Relaxed structures from a DFT study of Tl at the Σ9 (221)[1-10] symmetric tilt grain boundary in fcc Au

They can include metastable forms and reference structures, such as a clean host or a free molecule. Learned potentials proposed many of the starting structures, and made any amorphous part.

A periodic cell (Au113Tl), relaxed in r2SCAN with the first 18 atoms held:
114
Lattice="8.7493 0 0 0 8.7493 0 0 0 26.8131" pbc="T T T"
Au 2.187 2.273 0.616
Au 5.104 2.273 0.616
Au 8.02 2.273 0.616
Au 0.729 4.647 1.268
Au 3.646 4.647 1.268
Au 6.562 4.647 1.268
Au 2.187 7.097 1.817
Au 5.104 7.097 1.817
Au 8.02 7.097 1.817
Au 0.729 2.722 24.996
Au 3.646 2.722 24.996
Au 6.562 2.722 24.996
Au 2.187 0.272 25.545
Au 5.104 0.272 25.545
Au 8.02 0.272 25.545
Au 0.729 6.647 26.197
Au 3.646 6.647 26.197
Au 6.562 6.647 26.197
Au 0.728 0.7 2.499
Au 3.643 0.7 2.498
Au 6.563 0.701 2.499
Au 5.101 3.15 3.314
Au 2.185 3.151 3.318
Au 8.018 3.151 3.318
Au 0.725 5.626 3.966
Au 3.639 5.633 3.968
Au 6.562 5.633 3.968
Au 2.181 8.053 4.6
Au 5.098 8.053 4.594
Au 8.018 8.053 4.602
Au 0.724 1.712 5.33
Au 3.641 1.708 5.326
Au 6.558 1.707 5.324
Au 2.175 4.172 6.016
Au 5.094 4.181 5.997
Au 8.013 4.173 6.016
Au 0.72 6.613 6.686
Au 3.634 6.615 6.689
Au 6.553 6.615 6.688
Au 2.175 0.29 7.377
Au 5.096 0.285 7.371
Au 8.016 0.29 7.378
Au 3.637 2.755 8.035
Au 6.546 2.755 8.035
Au 0.716 2.744 8.065
Au 2.166 5.175 8.77
Au 5.093 5.18 8.76
Au 8.017 5.173 8.771
Au 3.62 7.578 9.43
Au 6.561 7.579 9.431
Au 0.716 7.596 9.466
Au 2.176 1.303 10.081
Au 5.088 1.294 10.055
Au 8.001 1.298 10.084
Au 3.651 3.751 10.819
Au 6.524 3.751 10.819
Au 0.712 3.754 10.86
Au 2.181 6.078 11.574
Au 5.086 6.091 11.58
Au 7.993 6.079 11.574
Au 3.653 8.567 12.128
Au 6.517 8.564 12.131
Tl 0.712 8.642 12.473
Au 5.085 2.209 12.777
Au 2.237 2.31 12.765
Au 7.934 2.307 12.764
Au 0.712 6.383 14.043
Au 3.625 6.541 14.005
Au 6.546 6.537 14.006
Au 5.085 4.168 14.701
Au 2.199 4.145 14.766
Au 7.969 4.146 14.764
Au 0.712 1.712 15.209
Au 3.633 1.687 15.22
Au 6.541 1.687 15.221
Au 2.161 8.092 15.912
Au 5.089 8.099 15.903
Au 8.016 8.092 15.913
Au 3.638 5.676 16.746
Au 6.544 5.677 16.746
Au 0.716 5.651 16.783
Au 2.182 3.174 17.425
Au 5.095 3.188 17.393
Au 8.009 3.173 17.423
Au 0.72 0.756 18.016
Au 3.638 0.761 18.011
Au 6.551 0.761 18.011
Au 2.18 7.112 18.761
Au 5.094 7.115 18.753
Au 8.007 7.112 18.762
Au 3.642 4.653 19.449
Au 6.553 4.652 19.449
Au 0.723 4.648 19.466
Au 2.181 2.211 20.124
Au 5.097 2.217 20.113
Au 8.011 2.211 20.123
Au 0.72 8.534 20.797
Au 3.638 8.537 20.793
Au 6.551 8.538 20.793
Au 2.183 6.076 21.494
Au 5.099 6.078 21.489
Au 8.013 6.076 21.494
Au 0.724 3.666 22.218
Au 3.642 3.668 22.212
Au 6.557 3.668 22.213
Au 2.183 1.247 22.844
Au 5.099 1.249 22.841
Au 8.014 1.248 22.843
Au 0.724 7.523 23.497
Au 3.641 7.525 23.496
Au 6.557 7.525 23.496
Au 2.188 5.073 24.315
Au 5.104 5.073 24.313
Au 8.019 5.073 24.316

A periodic cell (Au113Tl), relaxed in r2SCAN with the first 18 atoms held:
114
Lattice="8.7493 0 0 0 8.7493 0 0 0 26.8131" pbc="T T T"
Au 2.187 2.273 0.616
Au 5.104 2.273 0.616
Au 8.02 2.273 0.616
Au 0.729 4.647 1.268
Au 3.646 4.647 1.268
Au 6.562 4.647 1.268
Au 2.187 7.097 1.817
Au 5.104 7.097 1.817
Au 8.02 7.097 1.817
Au 0.729 2.722 24.996
Au 3.646 2.722 24.996
Au 6.562 2.722 24.996
Au 2.187 0.272 25.545
Au 5.104 0.272 25.545
Au 8.02 0.272 25.545
Au 0.729 6.647 26.197
Au 3.646 6.647 26.197
Au 6.562 6.647 26.197
Au 0.727 0.697 2.494
Au 3.645 0.697 2.494
Au 6.561 0.697 2.497
Au 2.184 3.141 3.313
Au 5.101 3.142 3.314
Au 8.016 3.142 3.314
Au 0.722 5.612 3.966
Au 3.642 5.612 3.967
Au 6.556 5.613 3.97
Au 2.18 8.029 4.582
Au 5.096 8.034 4.592
Au 8.014 8.035 4.592
Au 0.719 1.688 5.316
Au 3.64 1.689 5.315
Au 6.553 1.69 5.321
Au 2.174 4.142 6.006
Au 5.093 4.145 6.014
Au 8.006 4.144 6.013
Au 0.711 6.572 6.678
Au 3.635 6.572 6.679
Au 6.549 6.586 6.68
Au 2.173 0.244 7.329
Au 5.091 0.262 7.363
Au 8.003 0.262 7.364
Au 0.709 2.711 8.042
Au 3.629 2.711 8.04
Au 6.544 2.714 8.057
Au 2.168 5.119 8.765
Au 5.097 5.129 8.775
Au 7.991 5.129 8.774
Au 0.705 7.519 9.39
Au 3.627 7.518 9.392
Au 6.542 7.538 9.413
Au 2.163 1.236 10.02
Au 5.077 1.262 10.07
Au 7.998 1.264 10.07
Au 0.69 3.708 10.839
Au 3.633 3.71 10.837
Au 6.535 3.691 10.88
Au 2.16 6.027 11.591
Au 5.084 6.02 11.603
Au 7.987 6.016 11.607
Au 0.682 8.484 12.069
Au 3.63 8.487 12.071
Au 6.531 8.497 12.101
Au 5.098 2.125 12.804
Au 7.965 2.121 12.807
Tl 2.158 2.162 12.843
Au 0.711 6.562 14.026
Au 3.616 6.562 14.025
Au 6.538 6.552 14.028
Au 5.077 4.178 14.657
Au 7.995 4.178 14.656
Au 2.163 4.209 14.777
Au 6.536 1.733 15.251
Au 0.668 1.759 15.331
Au 3.657 1.757 15.329
Au 2.164 8.148 15.921
Au 5.08 8.125 15.92
Au 7.996 8.126 15.917
Au 3.641 5.7 16.749
Au 6.543 5.689 16.729
Au 0.697 5.701 16.75
Au 2.172 3.215 17.45
Au 5.097 3.234 17.408
Au 7.995 3.235 17.408
Au 6.547 0.795 18.026
Au 0.711 0.781 18.054
Au 3.632 0.782 18.055
Au 2.172 7.126 18.757
Au 5.093 7.135 18.756
Au 7.999 7.134 18.756
Au 0.714 4.678 19.459
Au 3.635 4.677 19.459
Au 6.55 4.681 19.451
Au 2.175 2.236 20.144
Au 5.092 2.239 20.124
Au 8.006 2.24 20.125
Au 0.716 8.547 20.803
Au 3.631 8.546 20.803
Au 6.549 8.553 20.796
Au 2.179 6.088 21.498
Au 5.096 6.091 21.495
Au 8.009 6.091 21.495
Au 0.719 3.68 22.221
Au 3.639 3.68 22.221
Au 6.554 3.68 22.215
Au 5.096 1.256 22.843
Au 8.01 1.256 22.844
Au 2.179 1.255 22.851
Au 0.722 7.527 23.499
Au 3.64 7.528 23.5
Au 6.556 7.53 23.499
Au 2.186 5.074 24.321
Au 5.103 5.075 24.317
Au 8.018 5.075 24.318

A periodic cell (Au113Tl), relaxed in r2SCAN with the first 18 atoms held:
114
Lattice="8.7493 0 0 0 8.7493 0 0 0 26.8131" pbc="T T T"
Au 2.187 2.273 0.616
Au 5.104 2.273 0.616
Au 8.02 2.273 0.616
Au 0.729 4.647 1.268
Au 3.646 4.647 1.268
Au 6.562 4.647 1.268
Au 2.187 7.097 1.817
Au 5.104 7.097 1.817
Au 8.02 7.097 1.817
Au 0.729 2.722 24.996
Au 3.646 2.722 24.996
Au 6.562 2.722 24.996
Au 2.187 0.272 25.545
Au 5.104 0.272 25.545
Au 8.02 0.272 25.545
Au 0.729 6.647 26.197
Au 3.646 6.647 26.197
Au 6.562 6.647 26.197
Au 0.727 0.697 2.494
Au 3.641 0.701 2.493
Au 6.563 0.702 2.495
Au 2.182 3.148 3.317
Au 5.097 3.149 3.317
Au 8.015 3.148 3.318
Au 0.721 5.62 3.972
Au 3.64 5.619 3.97
Au 6.554 5.619 3.968
Au 2.178 8.045 4.593
Au 8.01 8.046 4.592
Au 5.094 8.055 4.578
Au 0.718 1.703 5.321
Au 3.635 1.705 5.328
Au 6.549 1.705 5.326
Au 2.17 4.151 6.018
Au 5.09 4.154 6.026
Au 8.007 4.152 6.021
Au 0.713 6.592 6.679
Au 3.639 6.603 6.664
Au 6.537 6.601 6.665
Au 2.166 0.281 7.358
Au 5.088 0.285 7.363
Au 8.006 0.279 7.358
Au 0.709 2.733 8.099
Au 3.614 2.724 8.073
Au 6.552 2.724 8.075
Au 2.175 5.139 8.761
Au 5.083 5.119 8.781
Au 7.992 5.135 8.765
Au 0.705 7.546 9.391
Au 3.638 7.542 9.383
Au 6.521 7.541 9.382
Au 2.171 1.249 10.083
Au 7.983 1.246 10.084
Au 5.077 1.273 10.078
Au 3.624 3.704 10.895
Au 6.525 3.699 10.899
Tl 0.699 3.768 11.186
Au 2.213 6.153 11.543
Au 7.935 6.151 11.541
Au 5.074 6.031 11.598
Au 0.697 8.516 12.115
Au 3.657 8.511 12.123
Au 6.484 8.507 12.123
Au 5.074 2.154 12.82
Au 2.219 2.027 12.879
Au 7.928 2.02 12.883
Au 0.704 6.501 13.996
Au 3.612 6.515 14.027
Au 6.546 6.512 14.027
Au 2.163 4.126 14.687
Au 7.991 4.125 14.687
Au 5.075 4.153 14.694
Au 0.703 1.695 15.278
Au 3.638 1.695 15.304
Au 6.515 1.696 15.305
Au 2.159 8.082 15.916
Au 5.08 8.071 15.925
Au 7.999 8.083 15.915
Au 0.708 5.645 16.72
Au 3.622 5.644 16.739
Au 6.544 5.643 16.739
Au 2.167 3.179 17.412
Au 5.086 3.183 17.418
Au 8.003 3.178 17.412
Au 0.712 0.747 18.03
Au 3.628 0.744 18.042
Au 6.545 0.743 18.042
Au 2.168 7.09 18.747
Au 8.006 7.09 18.747
Au 5.087 7.091 18.753
Au 0.715 4.643 19.445
Au 3.631 4.642 19.452
Au 6.549 4.642 19.453
Au 2.172 2.207 20.126
Au 5.091 2.207 20.13
Au 8.008 2.208 20.126
Au 0.716 8.523 20.791
Au 3.631 8.522 20.795
Au 6.551 8.521 20.795
Au 2.176 6.068 21.491
Au 5.094 6.068 21.492
Au 8.012 6.068 21.49
Au 0.72 3.663 22.216
Au 3.636 3.662 22.217
Au 6.554 3.662 22.217
Au 2.178 1.241 22.843
Au 5.095 1.239 22.844
Au 8.011 1.241 22.843
Au 0.723 7.52 23.496
Au 3.638 7.52 23.496
Au 6.556 7.52 23.496
Au 2.187 5.072 24.316
Au 5.103 5.072 24.315
Au 8.019 5.072 24.316

A periodic cell (Au113Tl), relaxed in r2SCAN with the first 18 atoms held:
114
Lattice="8.7493 0 0 0 8.7493 0 0 0 26.8131" pbc="T T T"
Au 2.187 2.273 0.616
Au 5.104 2.273 0.616
Au 8.02 2.273 0.616
Au 0.729 4.647 1.268
Au 3.646 4.647 1.268
Au 6.562 4.647 1.268
Au 2.187 7.097 1.817
Au 5.104 7.097 1.817
Au 8.02 7.097 1.817
Au 0.729 2.722 24.996
Au 3.646 2.722 24.996
Au 6.562 2.722 24.996
Au 2.187 0.272 25.545
Au 5.104 0.272 25.545
Au 8.02 0.272 25.545
Au 0.729 6.647 26.197
Au 3.646 6.647 26.197
Au 6.562 6.647 26.197
Au 0.727 0.695 2.497
Au 3.645 0.695 2.497
Au 6.56 0.696 2.498
Au 2.185 3.137 3.308
Au 5.1 3.144 3.314
Au 8.019 3.144 3.315
Au 0.723 5.612 3.972
Au 3.641 5.612 3.971
Au 6.557 5.613 3.972
Au 2.181 8.028 4.592
Au 5.098 8.03 4.594
Au 8.013 8.03 4.594
Au 0.719 1.684 5.317
Au 3.641 1.685 5.318
Au 6.556 1.694 5.313
Au 2.175 4.134 5.997
Au 5.093 4.144 6.02
Au 8.006 4.145 6.021
Au 0.716 6.573 6.689
Au 3.636 6.574 6.687
Au 6.551 6.573 6.693
Au 2.174 0.245 7.353
Au 5.099 0.258 7.353
Au 8.002 0.257 7.354
Au 0.716 2.69 8.041
Au 3.627 2.691 8.039
Au 6.546 2.718 8.056
Au 2.172 5.11 8.759
Au 5.084 5.129 8.789
Au 8.009 5.13 8.792
Au 0.718 7.529 9.419
Au 3.621 7.532 9.417
Au 6.543 7.532 9.418
Au 2.167 1.219 10.073
Au 5.102 1.236 10.063
Au 7.983 1.233 10.063
Au 0.665 3.626 10.812
Au 3.666 3.627 10.81
Au 6.541 3.72 10.886
Au 5.1 6.075 11.599
Au 7.981 6.069 11.606
Tl 2.166 5.837 11.806
Au 0.697 8.543 12.128
Au 3.633 8.547 12.128
Au 6.539 8.544 12.139
Au 2.164 2.173 12.795
Au 5.09 2.182 12.799
Au 7.987 2.178 12.799
Au 0.647 6.632 14.108
Au 3.679 6.635 14.107
Au 6.536 6.58 14.051
Au 2.161 4.206 14.69
Au 5.071 4.2 14.674
Au 7.998 4.198 14.673
Au 0.704 1.748 15.228
Au 3.62 1.75 15.229
Au 6.537 1.766 15.237
Au 2.163 8.16 15.951
Au 5.097 8.175 15.973
Au 7.978 8.174 15.974
Au 6.544 5.689 16.744
Au 0.71 5.684 16.76
Au 3.626 5.685 16.759
Au 2.17 3.21 17.395
Au 5.085 3.22 17.389
Au 8.004 3.219 17.389
Au 0.713 0.804 18.041
Au 3.625 0.804 18.042
Au 6.543 0.816 18.057
Au 2.171 7.136 18.761
Au 5.088 7.135 18.761
Au 8.002 7.136 18.761
Au 0.717 4.669 19.448
Au 3.632 4.669 19.447
Au 6.549 4.671 19.443
Au 2.174 2.239 20.131
Au 5.088 2.245 20.129
Au 8.008 2.244 20.128
Au 0.715 8.553 20.803
Au 3.632 8.553 20.803
Au 6.548 8.553 20.805
Au 2.178 6.089 21.489
Au 5.094 6.088 21.488
Au 8.011 6.088 21.487
Au 0.72 3.682 22.216
Au 3.635 3.681 22.217
Au 6.553 3.681 22.215
Au 2.178 1.255 22.849
Au 5.094 1.258 22.847
Au 8.012 1.257 22.848
Au 0.723 7.527 23.498
Au 3.64 7.526 23.498
Au 6.556 7.526 23.497
Au 2.185 5.075 24.317
Au 5.102 5.075 24.315
Au 8.018 5.075 24.314

A periodic cell (Au113Tl), relaxed in r2SCAN with the first 18 atoms held:
114
Lattice="8.7493 0 0 0 8.7493 0 0 0 26.8131" pbc="T T T"
Au 2.187 2.273 0.616
Au 5.104 2.273 0.616
Au 8.02 2.273 0.616
Au 0.729 4.647 1.268
Au 3.646 4.647 1.268
Au 6.562 4.647 1.268
Au 2.187 7.097 1.817
Au 5.104 7.097 1.817
Au 8.02 7.097 1.817
Au 0.729 2.722 24.996
Au 3.646 2.722 24.996
Au 6.562 2.722 24.996
Au 2.187 0.272 25.545
Au 5.104 0.272 25.545
Au 8.02 0.272 25.545
Au 0.729 6.647 26.197
Au 3.646 6.647 26.197
Au 6.562 6.647 26.197
Au 0.727 0.696 2.498
Au 3.645 0.694 2.496
Au 6.559 0.694 2.494
Au 2.181 3.143 3.314
Au 8.013 3.143 3.314
Au 5.098 3.157 3.304
Au 0.72 5.608 3.958
Au 3.636 5.615 3.978
Au 6.552 5.615 3.978
Au 2.179 8.03 4.594
Au 5.095 8.027 4.599
Au 8.01 8.029 4.596
Au 0.716 1.685 5.316
Au 3.644 1.696 5.3
Au 6.542 1.693 5.3
Au 2.167 4.135 6.017
Au 5.087 4.146 6.021
Au 8.004 4.134 6.018
Au 0.712 6.562 6.676
Au 3.619 6.566 6.704
Au 6.553 6.567 6.707
Au 2.182 0.268 7.349
Au 5.085 0.244 7.352
Au 7.99 0.263 7.352
Au 3.636 2.688 8.046
Au 6.524 2.684 8.047
Au 0.706 2.692 8.06
Au 2.188 5.073 8.801
Au 5.081 5.101 8.803
Au 7.972 5.068 8.8
Au 3.645 7.529 9.422
Au 6.513 7.523 9.428
Tl 0.705 7.501 9.533
Au 2.18 1.304 10.095
Au 5.076 1.262 10.088
Au 7.972 1.298 10.095
Au 0.699 3.703 10.896
Au 3.638 3.716 10.915
Au 6.51 3.714 10.915
Au 5.075 6.077 11.625
Au 2.17 5.972 11.74
Au 7.977 5.97 11.742
Au 3.593 8.515 12.115
Au 6.55 8.517 12.119
Au 0.697 8.557 12.24
Au 5.071 2.13 12.814
Au 2.167 2.17 12.814
Au 7.976 2.17 12.812
Au 0.7 6.574 14.102
Au 3.636 6.598 14.078
Au 6.512 6.598 14.079
Au 2.163 4.192 14.675
Au 5.074 4.185 14.662
Au 7.985 4.192 14.674
Au 0.699 1.737 15.236
Au 3.616 1.744 15.25
Au 6.532 1.743 15.249
Au 2.161 8.145 15.959
Au 7.989 8.144 15.959
Au 5.076 8.152 15.965
Au 3.624 5.675 16.748
Au 6.539 5.675 16.749
Au 0.707 5.67 16.761
Au 2.167 3.208 17.39
Au 5.084 3.214 17.388
Au 8.001 3.207 17.389
Au 0.709 0.793 18.041
Au 3.624 0.797 18.046
Au 6.542 0.797 18.045
Au 2.169 7.126 18.762
Au 5.085 7.125 18.758
Au 8.001 7.127 18.762
Au 0.715 4.661 19.449
Au 3.631 4.663 19.445
Au 6.548 4.663 19.445
Au 2.172 2.235 20.127
Au 5.088 2.237 20.125
Au 8.005 2.234 20.126
Au 0.714 8.547 20.802
Au 3.631 8.547 20.802
Au 6.546 8.547 20.801
Au 2.176 6.083 21.489
Au 5.092 6.084 21.488
Au 8.009 6.084 21.488
Au 0.719 3.676 22.216
Au 3.635 3.677 22.215
Au 6.552 3.678 22.215
Au 2.178 1.253 22.847
Au 5.095 1.255 22.847
Au 8.01 1.253 22.846
Au 0.722 7.524 23.497
Au 3.638 7.525 23.498
Au 6.554 7.525 23.496
Au 2.185 5.074 24.315
Au 5.101 5.074 24.315
Au 8.018 5.075 24.315

A periodic cell (Au113Tl), relaxed in r2SCAN with the first 18 atoms held:
114
Lattice="8.7493 0 0 0 8.7493 0 0 0 26.8131" pbc="T T T"
Au 2.187 2.273 0.616
Au 5.104 2.273 0.616
Au 8.02 2.273 0.616
Au 0.729 4.647 1.268
Au 3.646 4.647 1.268
Au 6.562 4.647 1.268
Au 2.187 7.097 1.817
Au 5.104 7.097 1.817
Au 8.02 7.097 1.817
Au 0.729 2.722 24.996
Au 3.646 2.722 24.996
Au 6.562 2.722 24.996
Au 2.187 0.272 25.545
Au 5.104 0.272 25.545
Au 8.02 0.272 25.545
Au 0.729 6.647 26.197
Au 3.646 6.647 26.197
Au 6.562 6.647 26.197
Au 0.724 0.7 2.499
Au 3.645 0.7 2.498
Au 6.56 0.699 2.501
Au 5.1 3.149 3.315
Au 8.013 3.15 3.315
Au 2.182 3.151 3.313
Au 0.719 5.626 3.97
Au 3.639 5.627 3.971
Au 6.554 5.641 3.962
Au 2.177 8.039 4.581
Au 5.095 8.05 4.606
Au 8.008 8.051 4.607
Au 0.716 1.705 5.32
Au 3.638 1.705 5.318
Au 6.551 1.703 5.333
Au 2.169 4.165 6.007
Au 5.099 4.18 6
Au 7.994 4.179 6.002
Au 0.709 6.59 6.696
Au 3.631 6.59 6.696
Au 6.546 6.609 6.704
Au 2.171 0.256 7.331
Au 5.08 0.284 7.388
Au 8.009 0.285 7.389
Au 0.689 2.76 8.038
Au 3.642 2.763 8.034
Au 6.54 2.743 8.054
Au 2.166 5.138 8.8
Au 5.09 5.142 8.794
Au 7.989 5.139 8.795
Au 0.685 7.538 9.435
Au 3.641 7.544 9.435
Au 6.538 7.576 9.437
Tl 2.16 1.308 10.106
Au 5.099 1.324 10.092
Au 7.968 1.316 10.094
Au 6.534 3.792 10.913
Au 0.692 3.839 10.957
Au 3.627 3.843 10.96
Au 2.158 6.192 11.601
Au 5.091 6.163 11.606
Au 7.975 6.159 11.609
Au 0.662 8.577 12.238
Au 3.646 8.581 12.236
Au 6.53 8.595 12.177
Au 2.157 2.228 12.834
Au 5.073 2.223 12.793
Au 7.991 2.223 12.795
Au 3.614 6.521 14.048
Au 6.534 6.555 14.042
Au 0.706 6.52 14.05
Au 2.158 4.173 14.745
Au 5.08 4.174 14.712
Au 7.983 4.174 14.714
Au 0.694 1.707 15.24
Au 3.623 1.706 15.239
Au 6.533 1.708 15.226
Au 2.162 8.111 15.931
Au 5.078 8.112 15.931
Au 7.993 8.111 15.932
Au 0.703 5.67 16.763
Au 3.626 5.669 16.761
Au 6.539 5.671 16.754
Au 2.169 3.181 17.413
Au 5.085 3.188 17.4
Au 8.001 3.187 17.401
Au 0.709 0.765 18.027
Au 3.627 0.766 18.028
Au 6.543 0.771 18.026
Au 2.169 7.111 18.763
Au 5.087 7.114 18.762
Au 8 7.114 18.763
Au 6.549 4.65 19.449
Au 0.715 4.65 19.454
Au 3.632 4.651 19.454
Au 2.173 2.216 20.126
Au 5.089 2.218 20.121
Au 8.007 2.218 20.12
Au 0.714 8.536 20.799
Au 3.63 8.536 20.799
Au 6.546 8.537 20.798
Au 2.177 6.075 21.494
Au 5.094 6.075 21.491
Au 8.009 6.074 21.492
Au 0.72 3.668 22.216
Au 3.637 3.667 22.216
Au 6.553 3.667 22.214
Au 2.178 1.247 22.846
Au 5.094 1.247 22.843
Au 8.01 1.247 22.843
Au 0.721 7.522 23.497
Au 3.638 7.522 23.498
Au 6.554 7.522 23.497
Au 2.185 5.073 24.316
Au 5.103 5.073 24.314
Au 8.018 5.072 24.315

A slab (Au114Tl), relaxed in r2SCAN with the first 18 atoms held:
115
Lattice="8.7493 0 0 0 8.7493 0 0 0 38.35" pbc="T T F"
Au 0.727 2.721 17.349
Au 3.644 2.721 17.349
Au 6.56 2.721 17.349
Au 2.186 0.274 17.906
Au 5.102 0.274 17.906
Au 8.019 0.274 17.906
Au 0.727 6.65 18.566
Au 3.644 6.65 18.566
Au 6.56 6.65 18.566
Au 2.186 2.276 19.787
Au 5.102 2.276 19.787
Au 8.019 2.276 19.787
Au 0.727 4.649 20.447
Au 3.644 4.649 20.447
Au 6.56 4.649 20.447
Au 2.186 7.096 21.004
Au 5.102 7.096 21.004
Au 8.019 7.096 21.004
Au 0.692 6.421 6.501
Au 3.608 6.421 6.499
Au 6.524 6.421 6.498
Au 5.066 4.079 6.948
Au 7.983 4.079 6.948
Au 2.15 4.08 6.95
Au 0.692 1.793 7.594
Au 3.609 1.794 7.596
Au 6.525 1.793 7.594
Au 2.151 8.187 8.156
Au 5.067 8.186 8.157
Au 7.983 8.187 8.156
Au 0.691 5.667 9.167
Au 3.608 5.668 9.166
Au 6.524 5.668 9.165
Au 2.15 3.211 9.754
Au 5.067 3.212 9.755
Au 7.983 3.212 9.754
Au 0.695 0.763 10.353
Au 3.612 0.763 10.355
Au 6.528 0.763 10.355
Au 2.154 7.142 11.103
Au 5.07 7.142 11.103
Au 7.986 7.142 11.103
Au 0.703 4.652 11.823
Au 3.619 4.652 11.823
Au 6.536 4.652 11.823
Au 2.164 2.21 12.46
Au 5.081 2.211 12.46
Au 7.997 2.21 12.459
Au 0.707 8.538 13.151
Au 3.623 8.537 13.152
Au 6.539 8.538 13.152
Au 2.17 6.084 13.848
Au 5.086 6.083 13.849
Au 8.003 6.084 13.848
Au 0.716 3.668 14.569
Au 3.632 3.669 14.569
Au 6.549 3.669 14.569
Au 2.174 1.25 15.194
Au 8.007 1.25 15.194
Au 5.09 1.25 15.194
Au 0.719 7.526 15.859
Au 3.635 7.527 15.86
Au 6.552 7.527 15.86
Au 2.183 5.077 16.672
Au 5.1 5.077 16.671
Au 8.017 5.077 16.672
Au 0.725 0.703 21.679
Au 3.642 0.704 21.682
Au 6.558 0.704 21.681
Au 2.176 3.152 22.493
Au 5.093 3.154 22.496
Au 8.009 3.151 22.493
Au 0.715 5.622 23.16
Au 3.634 5.623 23.161
Au 6.547 5.623 23.162
Au 2.175 8.042 23.78
Au 5.09 8.043 23.785
Au 8.004 8.042 23.78
Au 0.712 1.702 24.502
Au 3.63 1.708 24.507
Au 6.542 1.708 24.508
Au 2.168 4.159 25.2
Au 5.083 4.16 25.208
Au 7.997 4.157 25.199
Au 0.707 6.589 25.886
Au 3.626 6.589 25.894
Au 6.536 6.59 25.895
Au 2.167 0.274 26.529
Au 5.08 0.28 26.537
Au 7.992 0.273 26.531
Au 0.698 2.744 27.234
Au 3.614 2.762 27.26
Au 6.533 2.762 27.263
Au 5.073 5.142 28.002
Au 2.168 5.153 27.977
Au 7.977 5.154 27.975
Au 0.695 7.577 28.604
Au 3.609 7.586 28.613
Au 6.529 7.587 28.615
Au 2.156 1.268 29.208
Au 5.066 1.292 29.206
Au 7.98 1.269 29.21
Au 0.693 3.745 30.025
Au 3.614 3.792 30.187
Au 6.522 3.793 30.188
Au 2.158 6.144 30.789
Au 7.977 6.144 30.788
Au 5.066 6.158 30.769
Au 0.692 8.444 31.419
Au 3.606 8.455 31.416
Au 6.527 8.453 31.418
Au 5.068 2.043 31.887
Au 2.144 2.058 31.903
Au 7.988 2.058 31.907
Tl 0.694 4.554 33.001

A slab (Au113Tl), relaxed in r2SCAN with the first 18 atoms held:
114
Lattice="8.7493 0 0 0 8.7493 0 0 0 38.35" pbc="T T F"
Au 0.727 2.721 17.349
Au 3.644 2.721 17.349
Au 6.56 2.721 17.349
Au 2.186 0.274 17.906
Au 5.102 0.274 17.906
Au 8.019 0.274 17.906
Au 0.727 6.65 18.566
Au 3.644 6.65 18.566
Au 6.56 6.65 18.566
Au 2.186 2.276 19.787
Au 5.102 2.276 19.787
Au 8.019 2.276 19.787
Au 0.727 4.649 20.447
Au 3.644 4.649 20.447
Au 6.56 4.649 20.447
Au 2.186 7.096 21.004
Au 5.102 7.096 21.004
Au 8.019 7.096 21.004
Au 0.701 6.417 6.498
Au 3.619 6.418 6.499
Au 6.535 6.417 6.495
Au 2.16 4.076 6.947
Au 5.077 4.075 6.945
Au 7.993 4.075 6.945
Au 0.702 1.79 7.595
Au 3.619 1.79 7.595
Au 6.535 1.791 7.595
Au 2.16 8.183 8.156
Au 5.078 8.182 8.157
Au 7.993 8.183 8.155
Au 0.7 5.667 9.166
Au 3.615 5.666 9.166
Au 6.533 5.667 9.164
Au 2.159 3.21 9.754
Au 5.076 3.212 9.753
Au 7.992 3.212 9.752
Au 0.704 0.761 10.353
Au 3.62 0.761 10.353
Au 6.537 0.762 10.353
Au 2.161 7.14 11.104
Au 5.078 7.14 11.102
Au 7.994 7.14 11.102
Au 0.709 4.651 11.823
Au 3.625 4.65 11.823
Au 6.542 4.65 11.822
Au 2.171 2.208 12.46
Au 5.087 2.208 12.458
Au 8.004 2.208 12.458
Au 0.712 8.537 13.151
Au 3.63 8.536 13.151
Au 6.546 8.536 13.151
Au 2.175 6.082 13.848
Au 5.092 6.082 13.846
Au 8.008 6.082 13.847
Au 0.719 3.667 14.568
Au 3.637 3.667 14.568
Au 6.553 3.667 14.568
Au 2.178 1.248 15.193
Au 5.095 1.248 15.194
Au 8.01 1.248 15.194
Au 0.722 7.525 15.859
Au 3.638 7.525 15.86
Au 6.554 7.525 15.86
Au 2.185 5.076 16.671
Au 5.102 5.077 16.671
Au 8.017 5.076 16.672
Au 0.727 0.703 21.678
Au 3.642 0.703 21.68
Au 6.56 0.703 21.679
Au 2.178 3.149 22.496
Au 5.095 3.148 22.496
Au 8.014 3.148 22.496
Au 0.719 5.616 23.163
Au 3.636 5.616 23.162
Au 6.553 5.62 23.156
Au 2.177 8.038 23.778
Au 5.091 8.044 23.78
Au 8.013 8.045 23.78
Au 0.719 1.702 24.512
Au 3.629 1.703 24.51
Au 6.549 1.707 24.505
Au 5.089 4.15 25.207
Au 8.003 4.15 25.207
Au 2.171 4.153 25.209
Au 0.715 6.585 25.885
Au 3.626 6.584 25.884
Au 6.545 6.589 25.873
Au 2.17 0.287 26.55
Au 5.085 0.275 26.53
Au 8.001 0.273 26.528
Au 0.718 2.744 27.27
Au 3.606 2.744 27.268
Au 6.537 2.746 27.266
Au 2.163 5.124 27.993
Au 5.083 5.128 27.97
Au 7.992 5.128 27.97
Au 0.715 7.572 28.577
Au 3.605 7.572 28.575
Au 6.534 7.565 28.598
Au 5.057 1.264 29.191
Au 8.005 1.263 29.189
Au 2.155 1.341 29.341
Au 0.713 3.742 30.198
Au 3.599 3.742 30.196
Au 6.53 3.765 30.167
Au 5.063 6.102 30.737
Au 7.995 6.101 30.736
Au 2.155 6.113 30.763
Au 0.709 8.45 31.319
Au 3.595 8.45 31.317
Au 6.527 8.375 31.403
Au 5.1 1.993 31.852
Au 7.954 1.992 31.852
Tl 2.152 2.191 32.597
